Relaxed point defects in MnFe2Ge3 (Cmmm)

Each is one defect in a periodic cell, named by the atoms that it adds and removes. Nearby atoms may have rearranged, and its site needn't be the most stable one. Unless it was free, the lattice is the bulk crystal's, which may come from another functional.

P in place of one Mn atom (Fe16Ge24Mn7P, net moment 0.7 μB), relaxed in r2SCAN:
48
Lattice="4.9491 0 -8.2024 4.9491 0 8.2024 -4.9491 -8.7037 0" pbc="T T T"
P 0.005 -8.701 -7.466
Ge 2.541 -5.781 -6.163
Ge 2.419 -2.917 -6.163
Ge 0.005 -6.776 -6.064
Ge 4.954 -1.922 -6.064
Mn 0.005 -8.701 -4.242
Fe -1.254 -6.515 -4.054
Fe 1.265 -6.515 -4.054
Mn 2.48 -4.349 -4.087
Fe 3.695 -2.183 -4.053
Ge 4.954 -4.361 -4.009
Ge 0.005 -4.337 -4.01
Ge 0.005 -7.288 -2.062
Ge 2.486 -5.813 -2.05
Ge 2.473 -2.885 -2.05
Ge 4.954 -1.41 -2.062
Ge -2.468 -8.701 -0.201
Ge 2.478 -8.701 -0.201
Ge 0.005 -4.351 -0.085
Ge 4.954 -4.346 -0.085
Mn 0.005 -8.701 -0.012
Fe 3.74 -6.593 -0.039
Fe -1.245 -6.544 -0.004
Fe 1.255 -6.544 -0.004
Mn 2.48 -4.349 -0.023
Fe 3.704 -2.153 -0.004
Fe 6.204 -2.153 -0.004
Fe 1.22 -2.105 -0.039
Ge 0.005 -7.278 2.04
Ge 2.419 -5.781 2.04
Ge 2.541 -2.917 2.04
Ge 4.954 -1.42 2.04
Ge -2.464 -8.701 4.082
Mn 0.005 -8.701 4.113
Ge 2.475 -8.701 4.083
Fe -1.229 -6.519 4.077
Fe 1.239 -6.519 4.077
Mn 2.48 -4.349 4.116
Fe 1.265 -2.183 4.149
Fe 3.72 -2.179 4.077
Fe 6.188 -2.179 4.077
Ge 0.005 -7.256 6.114
Ge 4.954 -1.442 6.114
Ge 2.473 -5.813 6.152
Ge 2.486 -2.885 6.152
Fe 1.22 -6.593 8.163
Mn 2.48 -4.349 8.179
Fe 3.74 -2.105 8.163

P in place of one Fe atom (Fe15Ge24Mn8P, net moment 0.8 μB), relaxed in r2SCAN:
48
Lattice="4.9491 0 -8.2024 4.9491 0 8.2024 -4.9491 -8.7037 0" pbc="T T T"
P 1.24 -6.52 -7.692
Ge 2.468 -2.878 -6.152
Ge 4.966 -1.47 -6.152
Ge -0.256 -7.403 -6.058
Ge 2.74 -5.647 -6.058
Fe -1.23 -6.511 -4.086
Fe 1.242 -6.525 -4.119
Fe 1.242 -2.17 -4.104
Fe 3.717 -2.173 -4.087
Mn 4.95 -0.019 -4.05
Mn 2.484 -4.328 -4.05
Ge 4.963 -4.343 -4.036
Ge 2.472 -0.004 -4.038
Ge 0.022 -7.246 -2.054
Ge 2.463 -5.805 -2.054
Ge 2.465 -2.882 -2.041
Ge 4.969 -1.464 -2.041
Ge 4.904 -4.288 -0.207
Ge 2.531 -0.058 -0.199
Ge 2.503 -8.684 -0.031
Mn -4.895 -8.635 -0.018
Fe -1.288 -6.557 -0.037
Fe 1.242 -6.524 -0.009
Fe 3.773 -6.493 -0.037
Ge -0.018 -4.364 -0.031
Mn 2.464 -4.344 0
Fe 1.236 -2.166 -0.005
Fe 3.717 -2.173 -0.003
Fe 6.198 -2.18 -0.005
Mn 4.97 -0.002 0.001
Ge 0.035 -7.268 2.046
Ge 2.451 -5.782 2.045
Ge 2.489 -2.879 2.032
Ge 4.945 -1.469 2.032
Fe -1.234 -6.539 4.115
Fe 1.243 -6.525 4.142
Mn 2.488 -4.334 4.067
Ge 4.96 -4.346 4.081
Fe 1.244 -2.176 4.098
Fe 3.717 -2.173 4.08
Ge 2.474 -0.001 4.081
Mn 4.946 -0.012 4.067
Ge -0.037 -7.276 6.104
Ge 2.521 -5.774 6.104
Ge 2.494 -2.901 6.137
Ge 4.941 -1.445 6.137
Mn 2.432 -4.415 8.184
Fe 3.717 -2.172 8.195

P in place of one Ge atom (Fe16Ge23Mn8P), relaxed in r2SCAN:
48
Lattice="4.9491 0 -8.2024 4.9491 0 8.2024 -4.9491 -8.7037 0" pbc="T T T"
Mn 0 -8.686 -8.1
Fe 1.223 -6.535 -8.127
P 0 -7.249 -6.152
Ge 2.539 -5.758 -6.152
Ge 2.461 -2.908 -6.152
Ge 4.949 -1.569 -6.152
Mn 0 -8.686 -4.204
Fe 1.223 -6.535 -4.177
Fe 3.706 -6.532 -4.091
Mn 2.47 -4.353 -4.091
Ge 4.949 -4.351 -4.069
Fe 1.236 -2.173 -4.097
Fe 3.711 -2.172 -4.102
Fe 6.187 -2.172 -4.102
Ge 0 -7.266 -2.087
Ge 2.475 -5.822 -2.051
Ge 2.475 -2.885 -2.051
Ge 4.949 -1.422 -2.072
Mn 0 -8.702 -0.016
Fe -1.243 -6.532 -0.01
Fe 1.243 -6.532 -0.01
Ge 0 -4.351 -0.032
Mn 2.479 -4.353 -0.01
Ge 4.949 -4.34 -0.002
Fe 1.238 -2.172 0.001
Fe 3.713 -2.173 -0.004
Fe 6.185 -2.173 -0.004
Fe 8.66 -2.172 0.001
Ge 2.481 -0.007 0.017
Ge 7.417 -0.007 0.017
Fe 3.726 -6.535 0.076
Ge 0 -7.258 2.051
Ge 2.41 -5.758 2.051
Ge 2.488 -2.908 2.051
Ge 4.949 -1.447 2.051
Fe 3.726 -6.535 4.026
Mn 0 -8.702 4.117
Fe 1.243 -6.532 4.111
Mn 2.479 -4.353 4.111
Ge 4.949 -4.34 4.104
Fe 3.713 -2.173 4.105
Ge 2.481 -0.007 4.084
Ge 7.417 -0.007 4.084
Ge 0 -7.266 6.188
Ge 2.475 -5.822 6.152
Ge 2.475 -2.885 6.152
Ge 4.949 -1.422 6.173
Mn 2.47 -4.353 8.192

Sn in place of one Mn atom (Fe16Ge24Mn7Sn, net moment 2.4 μB), relaxed in r2SCAN:
48
Lattice="4.9491 0 -8.2024 4.9491 0 8.2024 -4.9491 -8.7037 0" pbc="T T T"
Sn 0.006 -8.702 -6.853
Ge 2.632 -5.768 -6.181
Ge 2.326 -2.931 -6.182
Mn 0.005 -8.7 -4.159
Fe -1.238 -6.524 -4.097
Fe 1.248 -6.524 -4.098
Mn 2.48 -4.349 -4.062
Fe 3.711 -2.174 -4.099
Ge 4.954 -4.404 -4.035
Ge 0.005 -4.294 -4.035
Ge 0.005 -7.278 -2.077
Ge 2.495 -5.862 -2.067
Ge 2.465 -2.836 -2.068
Ge 4.954 -1.419 -2.078
Ge -2.466 -8.701 -0.073
Ge 2.476 -8.701 -0.071
Ge 0.005 -4.383 -0.064
Mn 2.48 -4.349 -0.083
Ge 4.954 -4.315 -0.064
Mn 0.005 -8.701 -0.02
Fe -3.708 -6.585 -0.045
Fe -1.247 -6.556 -0.033
Fe 1.257 -6.556 -0.033
Fe 3.718 -6.585 -0.045
Fe 1.241 -2.113 -0.045
Fe 3.703 -2.142 -0.034
Fe 6.206 -2.142 -0.034
Fe 8.667 -2.113 -0.045
Ge 0.005 -7.281 2.025
Ge 2.328 -5.768 2.021
Ge 4.954 -5.848 2.048
Ge 0.005 -2.853 2.046
Ge 2.633 -2.931 2.021
Ge 4.954 -1.416 2.024
Ge -2.497 -8.7 3.986
Ge 2.508 -8.7 3.986
Mn 0.005 -8.701 4.095
Fe -1.242 -6.546 4.076
Fe 1.252 -6.546 4.076
Mn 2.48 -4.349 4.14
Fe 1.248 -2.174 4.103
Fe 3.708 -2.151 4.075
Fe 6.201 -2.151 4.075
Ge 0.005 -7.301 6.146
Ge 2.465 -5.861 6.135
Ge 2.494 -2.836 6.135
Ge 4.954 -1.396 6.145
Mn 2.48 -4.349 8.119

Sn in place of one Fe atom (Fe15Ge24Mn8Sn, net moment 1.2 μB), relaxed in r2SCAN:
48
Lattice="4.9491 0 -8.2024 4.9491 0 8.2024 -4.9491 -8.7037 0" pbc="T T T"
Sn 1.243 -6.524 -6.763
Ge 2.445 -2.764 -6.186
Ge 4.989 -1.582 -6.185
Fe 1.242 -6.525 -4.101
Mn 2.475 -4.347 -4.115
Fe 3.717 -2.173 -4.085
Ge 2.438 -0.024 -4.065
Mn 4.958 0 -4.114
Ge -0.003 -7.246 -2.089
Ge 2.488 -5.804 -2.089
Ge 2.478 -2.882 -2.073
Ge 4.956 -1.464 -2.073
Fe 1.243 -6.525 -0.073
Ge 0.021 -4.335 -0.064
Ge 4.934 -4.332 -0.073
Ge 2.501 -0.013 -0.071
Ge 7.413 -0.01 -0.063
Mn -4.899 -8.671 -0.02
Fe -1.258 -6.559 -0.035
Fe 3.743 -6.49 -0.035
Mn 7.384 -4.378 -0.021
Mn 2.491 -4.336 -0.045
Fe 1.251 -2.159 -0.042
Fe 3.717 -2.173 -0.02
Fe 6.183 -2.187 -0.042
Mn 4.943 -0.01 -0.045
Ge 3.728 -7.946 2.035
Ge 0.106 -7.352 2.027
Ge 2.378 -5.698 2.027
Ge -1.241 -5.102 2.035
Ge 2.497 -2.891 2.016
Ge 4.936 -1.455 2.016
Ge -2.483 -8.673 4.031
Ge 4.967 -4.377 4.031
Fe -1.23 -6.53 4.09
Fe 1.242 -6.525 4.148
Fe 3.714 -6.52 4.091
Ge 0.046 -4.323 4.138
Mn 2.512 -4.343 4.083
Fe 1.256 -2.158 4.073
Fe 3.717 -2.173 4.052
Fe 6.178 -2.188 4.073
Mn 4.922 -0.004 4.083
Ge 2.486 -2.904 6.105
Ge 4.948 -1.442 6.105
Ge 0.024 -7.23 6.159
Ge 2.461 -5.82 6.159
Fe 3.717 -2.173 8.113

Sn in place of one Ge atom (Fe16Ge23Mn8Sn, net moment 0.4 μB), relaxed in r2SCAN:
48
Lattice="4.9491 0 -8.2024 4.9491 0 8.2024 -4.9491 -8.7037 0" pbc="T T T"
Ge -0.008 -7.248 -6.155
Ge 2.475 -5.794 -6.158
Ge 4.941 -1.455 -6.155
Ge 2.475 -2.901 -6.147
Fe -1.238 -6.528 -4.096
Fe 1.238 -6.528 -4.106
Ge 0 -4.352 -4.101
Mn 2.475 -4.352 -4.101
Fe 1.238 -2.175 -4.096
Fe 3.712 -2.175 -4.096
Ge 2.475 0 -4.102
Mn 4.949 0 -4.101
Ge 2.475 -5.802 -2.056
Ge 0.008 -7.248 -2.047
Ge 2.475 -2.909 -2.044
Ge 4.958 -1.455 -2.047
Fe -1.203 -6.47 0
Fe 1.245 -6.52 0
Fe 3.704 -6.52 0
Fe 6.152 -6.47 0
Ge 0 -4.352 0
Mn 2.475 -4.364 0
Ge 4.949 -4.352 0
Mn 7.424 -4.34 0
Fe 1.203 -2.233 0
Fe 3.746 -2.233 0
Fe 6.194 -2.184 0
Fe 8.653 -2.184 0
Sn 2.475 0 0
Mn 5.024 0 0
Ge 7.424 0 0
Mn 9.823 0 0
Ge 0.008 -7.248 2.047
Ge 2.475 -2.909 2.044
Ge 4.958 -1.455 2.047
Ge 2.475 -5.802 2.056
Fe -1.238 -6.528 4.096
Fe 1.238 -6.528 4.106
Ge 0 -4.352 4.101
Mn 2.475 -4.352 4.101
Fe 1.238 -2.175 4.096
Fe 3.712 -2.175 4.096
Ge 2.475 0 4.102
Mn 4.949 0 4.101
Ge 2.475 -2.901 6.147
Ge -0.008 -7.248 6.155
Ge 2.475 -5.794 6.158
Ge 4.941 -1.455 6.155

In in place of one Mn atom (Fe16Ge24InMn7, net moment 2.7 μB), relaxed in r2SCAN:
48
Lattice="4.9491 0 -8.2024 4.9491 0 8.2024 -4.9491 -8.7037 0" pbc="T T T"
In 4.954 -0.497 -6.712
Ge 2.511 -5.725 -6.166
Ge 2.302 -2.891 -6.213
Ge 0.005 -6.692 -6.081
Fe 3.721 -2.092 -4.189
Mn 0.005 -8.582 -4.135
Fe 3.709 -6.5 -4.117
Mn 2.478 -4.289 -4.086
Fe 1.253 -6.426 -4.033
Ge 0.005 -4.265 -3.977
Ge 4.954 -4.365 -3.93
Ge 2.513 -5.828 -2.052
Ge 2.488 -2.801 -2.105
Ge 4.954 -1.364 -2.118
Ge 0.005 -7.239 -2.036
Ge 0.005 -4.406 -0.192
Ge 4.954 -4.31 -0.167
Mn 2.507 -4.329 -0.081
Fe 1.265 -2.154 -0.1
Fe 3.72 -2.129 -0.08
Fe 6.188 -2.129 -0.08
Ge -2.504 -8.698 -0.045
Mn 0.005 -8.674 -0.014
Ge 2.515 -8.698 -0.045
Fe -1.265 -6.545 0.003
Fe 1.275 -6.545 0.004
Fe 3.725 -6.524 -0.025
Ge 0.005 -7.214 2.037
Ge 2.448 -5.725 2.036
Ge 0.005 -3.162 2.006
Ge 2.658 -2.891 1.99
Ge 4.954 -1.379 2.009
Ge -2.487 -8.641 4.013
Ge 2.497 -8.641 4.013
Fe 1.239 -2.092 4.013
Mn 0.005 -8.657 4.092
Fe 1.251 -6.5 4.085
Mn 2.481 -4.289 4.116
Fe 3.714 -2.119 4.058
Fe 6.194 -2.119 4.058
Fe 3.706 -6.426 4.169
Ge 2.471 -2.801 6.097
Ge 4.954 -1.362 6.142
Ge 0.005 -7.31 6.183
Ge 2.446 -5.828 6.15
Mn 2.453 -4.329 8.121
Fe 3.694 -2.154 8.102
Fe 1.234 -6.524 8.178

In in place of one Fe atom (Fe15Ge24InMn8, net moment 1.9 μB), relaxed in r2SCAN:
48
Lattice="4.9491 0 -8.2024 4.9491 0 8.2024 -4.9491 -8.7037 0" pbc="T T T"
In 1.596 -6.361 -6.727
Ge 2.409 -2.765 -6.196
Ge 4.92 -1.523 -6.173
Ge -0.581 -7.568 -6.09
Fe 3.646 -6.562 -4.166
Mn 2.416 -4.39 -4.179
Ge 7.366 -0.005 -4.161
Fe 1.147 -6.584 -4.106
Fe 3.669 -2.198 -4.09
Fe 6.163 -2.178 -4.134
Ge 4.955 -4.34 -4.005
Mn 4.876 -0.055 -4.047
Ge 2.409 -0.035 -4.019
Ge -0.032 -7.255 -2.066
Ge 2.472 -5.812 -2.112
Ge 2.455 -2.927 -2.078
Ge 4.932 -1.499 -2.062
Ge 0.039 -4.334 -0.161
Ge -2.446 -8.7 -0.074
Fe -1.219 -6.559 -0.056
Fe 1.255 -6.553 -0.068
Ge 4.962 -4.359 -0.055
Fe 6.179 -2.173 -0.051
Ge 7.421 -0.012 -0.125
Fe 3.704 -6.523 -0.039
Mn 2.504 -4.355 -0.035
Fe 1.246 -2.156 -0.035
Fe 3.708 -2.183 -0.024
Mn 4.954 -0.02 -0.044
Ge 0.081 -7.371 2.02
Ge 2.387 -5.785 2.035
Ge -1.068 -4.99 1.998
Ge 2.457 -2.907 2.015
Ge 4.911 -1.472 2.014
Ge 4.912 -4.397 4.049
Fe 3.625 -6.551 4.149
Fe 1.198 -6.547 4.137
Mn 2.466 -4.362 4.067
Fe 3.684 -2.187 4.053
Fe 6.148 -2.201 4.079
Mn 4.895 -0.017 4.083
Ge 2.463 -2.907 6.096
Ge 4.933 -1.447 6.108
Ge -0.005 -7.22 6.156
Ge 2.422 -5.816 6.173
Mn 2.46 -4.335 8.143
Fe 3.705 -2.158 8.123
Mn 0.025 -8.683 8.175

In in place of one Ge atom (Fe16Ge23InMn8, net moment 0.5 μB), relaxed in r2SCAN:
48
Lattice="4.9491 0 -8.2024 4.9491 0 8.2024 -4.9491 -8.7037 0" pbc="T T T"
Ge 0.012 -7.248 -6.162
Ge 2.48 -5.806 -6.162
Ge 4.96 -1.45 -6.162
Ge 2.48 -2.895 -6.146
Mn 0.005 -8.701 -4.1
Ge 2.48 -8.701 -4.09
Fe -1.232 -6.526 -4.1
Fe 1.242 -6.526 -4.099
Ge 0.005 -4.349 -4.099
Mn 2.48 -4.349 -4.098
Fe 1.242 -2.172 -4.1
Fe 3.718 -2.172 -4.1
Ge 2.48 -5.804 -2.052
Ge -0.002 -7.25 -2.037
Ge 2.48 -2.89 -2.037
Ge 4.947 -1.447 -2.037
In -2.47 -8.7 0.002
Mn 0.097 -8.701 0.002
Ge 2.479 -8.7 0.002
Mn 4.862 -8.701 0.002
Fe -1.192 -6.454 0.002
Fe 1.253 -6.515 0.002
Fe 3.706 -6.515 0.002
Fe 6.151 -6.454 0.002
Mn 2.48 -4.368 0.001
Ge 0.005 -4.349 0
Ge 4.955 -4.348 0
Mn 7.429 -4.331 0.001
Fe 1.203 -2.244 0.002
Fe 3.756 -2.244 0.002
Fe 6.203 -2.182 0.002
Fe 8.654 -2.183 0.002
Ge -0.002 -7.248 2.041
Ge 2.48 -2.892 2.041
Ge 4.948 -1.45 2.041
Ge 2.48 -5.803 2.056
Mn 0.005 -8.701 4.102
Ge 2.48 -8.701 4.092
Fe -1.232 -6.526 4.104
Fe 1.242 -6.526 4.102
Ge 0.005 -4.349 4.103
Mn 2.48 -4.349 4.104
Fe 1.242 -2.172 4.104
Fe 3.718 -2.172 4.104
Ge 0.012 -7.25 6.165
Ge 2.48 -5.808 6.166
Ge 2.48 -2.894 6.15
Ge 4.961 -1.448 6.166

Sb in place of one Mn atom (Fe16Ge24Mn7Sb, net moment 1.8 μB), relaxed in r2SCAN:
48
Lattice="4.9491 0 -8.2024 4.9491 0 8.2024 -4.9491 -8.7037 0" pbc="T T T"
Sb 0.005 -8.701 -6.881
Ge 2.632 -5.778 -6.177
Ge 2.327 -2.92 -6.177
Mn 0.005 -8.701 -4.194
Fe 1.25 -6.521 -4.095
Mn 2.48 -4.349 -4.063
Fe 3.709 -2.177 -4.095
Ge 4.954 -4.41 -4.016
Ge 0.005 -4.288 -4.016
Ge 0.005 -7.283 -2.083
Ge 2.493 -5.855 -2.064
Ge 2.466 -2.843 -2.064
Ge 4.954 -1.415 -2.083
Ge -2.467 -8.701 -0.128
Ge 2.478 -8.701 -0.13
Ge 0.005 -4.382 -0.068
Mn 2.48 -4.349 -0.073
Ge 4.954 -4.316 -0.068
Mn 0.005 -8.701 -0.025
Fe -3.714 -6.593 -0.041
Fe -1.247 -6.558 -0.031
Fe 1.258 -6.558 -0.031
Fe 3.725 -6.593 -0.041
Fe 1.235 -2.105 -0.041
Fe 3.702 -2.14 -0.031
Fe 6.207 -2.14 -0.031
Fe 8.674 -2.105 -0.041
Ge 0.005 -7.287 2.027
Ge 2.327 -5.777 2.025
Ge 2.632 -2.92 2.025
Ge 4.954 -1.41 2.027
Ge 4.954 -5.805 2.064
Ge 0.005 -2.893 2.064
Ge -2.49 -8.701 4.008
Ge 2.501 -8.701 4.008
Mn 0.005 -8.701 4.095
Fe -1.243 -6.547 4.078
Fe 1.253 -6.547 4.078
Fe 3.709 -6.521 4.107
Mn 2.48 -4.349 4.139
Fe 1.25 -2.177 4.108
Fe 3.706 -2.151 4.078
Fe 6.202 -2.151 4.078
Ge 0.005 -7.293 6.136
Ge 2.466 -5.855 6.139
Ge 2.493 -2.843 6.139
Ge 4.954 -1.405 6.136
Mn 2.48 -4.349 8.13

Sb in place of one Fe atom (Fe15Ge24Mn8Sb, net moment 1.4 μB), relaxed in r2SCAN:
48
Lattice="4.9491 0 -8.2024 4.9491 0 8.2024 -4.9491 -8.7037 0" pbc="T T T"
Sb 2.173 -6.06 -6.411
Ge -0.245 -7.391 -6.208
Ge 2.337 -2.807 -6.235
Ge 4.908 -1.406 -6.232
Mn 2.417 -4.402 -4.215
Fe 3.649 -2.255 -4.178
Fe 1.148 -6.578 -4.143
Mn 4.868 -0.054 -4.133
Ge 7.349 -0.052 -4.15
Ge 2.397 -0.042 -3.48
Ge 4.911 -4.42 -2.921
Ge -0.028 -7.243 -2.126
Ge 2.362 -5.838 -2.117
Ge 2.327 -2.986 -2.122
Ge 4.926 -1.494 -2.135
Ge 2.429 -0.029 -0.809
Ge 4.9 -4.411 -0.324
Fe -1.267 -6.589 -0.154
Fe 1.184 -6.588 -0.056
Fe 3.624 -6.58 -0.094
Fe 1.185 -2.187 -0.079
Fe 3.651 -2.2 -0.13
Fe 6.13 -2.186 -0.105
Fe 8.6 -2.185 -0.059
Mn 4.885 -0.04 -0.113
Ge 7.363 -0.04 -0.108
Mn 2.425 -4.39 -0.046
Ge -0.062 -4.387 0.239
Ge 2.487 -2.836 1.931
Ge -0.038 -7.392 1.973
Ge 2.466 -5.911 1.987
Ge 4.875 -1.461 1.961
Ge -0.094 -4.399 2.8
Fe -1.307 -6.558 4.016
Fe 3.629 -6.561 4.048
Mn 2.391 -4.381 3.969
Ge 4.866 -4.391 4.002
Fe 1.156 -2.247 4.005
Fe 3.634 -2.221 4.005
Fe 6.114 -2.23 4.033
Fe 1.146 -6.534 4.076
Mn 4.868 -0.046 4.052
Ge -0.109 -7.281 6.099
Ge 2.493 -5.812 6.085
Ge 2.48 -2.926 6.06
Ge 4.846 -1.551 6.069
Mn 2.409 -4.344 8.085
Mn 4.917 -0.012 8.084

Sb in place of one Ge atom (Fe16Ge23Mn8Sb), relaxed in r2SCAN:
48
Lattice="4.9491 0 -8.2024 4.9491 0 8.2024 -4.9491 -8.7037 0" pbc="T T T"
Ge -0.077 -7.184 -6.15
Ge 2.48 -5.706 -6.151
Ge 4.872 -1.514 -6.15
Ge 2.48 -2.921 -6.15
Ge -2.469 -8.701 -4.098
Mn -0.006 -8.701 -4.137
Fe -1.238 -6.521 -4.085
Fe 1.236 -6.514 -4.124
Ge 0.005 -4.349 -4.055
Mn 2.48 -4.34 -4.06
Ge 4.954 -4.349 -4.055
Fe 1.248 -2.177 -4.085
Fe 3.711 -2.177 -4.085
Ge 0.011 -7.294 -2.054
Ge 2.48 -5.874 -2.072
Ge 4.96 -1.404 -2.054
Ge 2.48 -2.827 -2.033
Ge 0.005 -4.349 -0.052
Ge 4.954 -4.349 -0.052
Mn 0.057 -8.701 0.023
Ge 2.48 -8.701 -0.007
Mn 4.903 -8.701 0.023
Fe -1.207 -6.483 0.011
Fe 1.25 -6.519 -0.014
Fe 3.709 -6.519 -0.014
Fe 6.166 -6.483 0.011
Mn 2.48 -4.364 -0.041
Fe 1.217 -2.215 0.011
Fe 3.742 -2.215 0.011
Fe 6.199 -2.179 -0.014
Sb -2.469 -8.701 0.729
Ge 0.087 -7.184 2.052
Ge 2.48 -5.777 2.053
Ge 2.48 -2.992 2.052
Ge 5.036 -1.514 2.052
Ge -2.469 -8.701 3.554
Mn 0.017 -8.701 4.065
Fe -1.226 -6.514 4.078
Fe 1.248 -6.521 4.117
Mn 2.48 -4.358 4.143
Fe 1.236 -2.184 4.078
Fe 3.723 -2.184 4.078
Ge 0 -7.294 6.148
Ge 2.48 -2.823 6.13
Ge 4.949 -1.404 6.148
Ge 2.48 -5.87 6.169
Mn 2.48 -4.334 8.161
Fe 3.709 -2.179 8.188

Re in place of one Mn atom (Fe16Ge24Mn7Re, net moment 1.9 μB), relaxed in r2SCAN:
48
Lattice="4.9491 0 -8.2024 4.9491 0 8.2024 -4.9491 -8.7037 0" pbc="T T T"
Ge 0 -7.19 -6.142
Ge 2.48 -5.789 -6.149
Ge 2.469 -2.915 -6.149
Ge 4.949 -1.514 -6.142
Fe -1.238 -6.526 -4.098
Fe 1.238 -6.526 -4.098
Ge 0 -4.352 -4.101
Mn 2.475 -4.352 -4.101
Fe 1.238 -2.178 -4.105
Fe 3.712 -2.178 -4.098
Ge 2.475 0 -4.101
Mn 4.949 0 -4.087
Ge 2.469 -5.789 -2.054
Ge 2.48 -2.915 -2.054
Ge 0 -7.255 -2.049
Ge 4.949 -1.449 -2.049
Fe -1.24 -6.536 0
Fe 1.24 -6.536 0
Fe 3.703 -6.46 0
Fe 6.196 -6.46 0
Mn -2.475 -4.352 0
Ge 0 -4.391 0
Mn 2.475 -4.352 0
Ge 4.949 -4.312 0
Fe -1.247 -2.243 0
Fe 1.247 -2.243 0
Fe 3.709 -2.168 0
Fe 6.19 -2.168 0
Re 0 0 0
Ge 2.493 0 0
Mn 4.949 0 0
Ge 7.405 0 0
Ge 0 -7.255 2.049
Ge 4.949 -1.449 2.049
Ge 2.469 -5.789 2.054
Ge 2.48 -2.915 2.054
Fe -1.238 -6.526 4.098
Fe 1.238 -6.526 4.098
Ge 0 -4.352 4.101
Mn 2.475 -4.352 4.101
Fe 1.238 -2.178 4.105
Fe 3.712 -2.178 4.098
Ge 2.475 0 4.101
Mn 4.949 0 4.087
Ge 0 -7.19 6.142
Ge 2.48 -5.789 6.149
Ge 2.469 -2.915 6.149
Ge 4.949 -1.514 6.142

Re in place of one Fe atom (Fe15Ge24Mn8Re, net moment 1.1 μB), relaxed in r2SCAN:
48
Lattice="4.9491 0 -8.2024 4.9491 0 8.2024 -4.9491 -8.7037 0" pbc="T T T"
Ge -0.035 -7.273 -6.128
Ge 2.52 -5.777 -6.128
Ge 2.491 -2.885 -6.14
Ge 4.943 -1.461 -6.14
Ge -2.473 -8.697 -4.072
Mn 0.006 -8.701 -4.093
Fe -1.232 -6.525 -4.099
Fe 1.243 -6.525 -4.083
Ge 4.958 -4.353 -4.072
Mn 2.479 -4.348 -4.093
Fe 1.242 -2.173 -4.1
Fe 3.717 -2.173 -4.082
Ge 0.025 -7.247 -2.054
Ge 2.46 -5.802 -2.054
Ge 2.473 -2.899 -2.044
Ge 4.961 -1.447 -2.045
Re -3.706 -6.525 0.003
Fe -1.163 -6.505 0.002
Fe 1.243 -6.525 0.002
Fe 3.648 -6.545 0.002
Mn -2.415 -4.299 0.002
Ge 0.031 -4.337 0.002
Mn 2.482 -4.345 0.002
Ge 4.955 -4.339 0.002
Fe -1.232 -2.173 0.002
Fe 1.244 -2.176 0.002
Fe 3.717 -2.173 0.002
Fe 6.189 -2.171 0.002
Ge 2.479 -0.007 0.002
Mn 4.953 -0.001 0.002
Ge 7.403 -0.009 0.002
Mn 9.849 -0.047 0.001
Ge 2.473 -2.899 2.048
Ge 4.961 -1.447 2.048
Ge 0.025 -7.247 2.058
Ge 2.46 -5.803 2.058
Ge -2.473 -8.697 4.076
Mn 0.006 -8.701 4.097
Fe -1.232 -6.525 4.103
Fe 1.243 -6.525 4.088
Ge 4.958 -4.353 4.076
Mn 2.479 -4.348 4.097
Fe 1.242 -2.173 4.103
Fe 3.717 -2.173 4.085
Ge -0.035 -7.272 6.133
Ge 2.52 -5.778 6.133
Ge 2.491 -2.885 6.143
Ge 4.943 -1.461 6.143

Re in place of one Ge atom (Fe16Ge23Mn8Re), relaxed in r2SCAN:
48
Lattice="4.9491 0 -8.2024 4.9491 0 8.2024 -4.9491 -8.7037 0" pbc="T T T"
Mn 2.485 -4.344 -8.177
Fe 3.718 -2.176 -8.189
Re 0.005 -7.283 -6.15
Ge 2.301 -5.908 -6.15
Ge 2.471 -2.878 -6.15
Ge 4.955 -1.259 -6.15
Ge -2.461 -8.698 -4.094
Ge 2.472 -8.698 -4.094
Ge 0.005 -4.348 -4.098
Mn 2.485 -4.344 -4.123
Fe 1.247 -2.173 -4.102
Fe 3.718 -2.176 -4.111
Mn 0.005 -8.689 -4.02
Fe -1.228 -6.531 -4.023
Fe 1.238 -6.531 -4.023
Ge 0.006 -7.239 -2.023
Ge 2.479 -5.755 -2.049
Ge 2.48 -2.908 -2.049
Ge 4.954 -1.485 -2.039
Fe 3.721 -6.531 -0.074
Ge -2.477 -8.698 -0.003
Ge 2.488 -8.698 -0.003
Fe -1.227 -6.522 0.023
Fe 1.237 -6.522 0.024
Mn 2.474 -4.344 0.025
Ge 4.954 -4.348 0.001
Fe 1.241 -2.176 0.014
Fe 3.712 -2.173 0.005
Fe 6.196 -2.173 0.005
Mn 4.954 -0.002 0.015
Ge 0.005 -4.348 0.073
Ge 0.005 -7.271 2.052
Ge 2.658 -5.907 2.052
Ge 2.488 -2.879 2.052
Ge 4.955 -1.452 2.052
Ge 0.005 -4.348 4.032
Fe -1.227 -6.522 4.082
Fe 1.238 -6.522 4.081
Mn 2.474 -4.344 4.08
Fe 1.242 -2.176 4.091
Fe 3.712 -2.173 4.1
Mn 4.954 -0.002 4.09
Ge 0.006 -7.239 6.128
Ge 4.954 -1.484 6.144
Ge 2.479 -5.755 6.154
Ge 2.48 -2.909 6.154
Mn 0.005 -8.689 8.125
Fe 1.238 -6.531 8.128
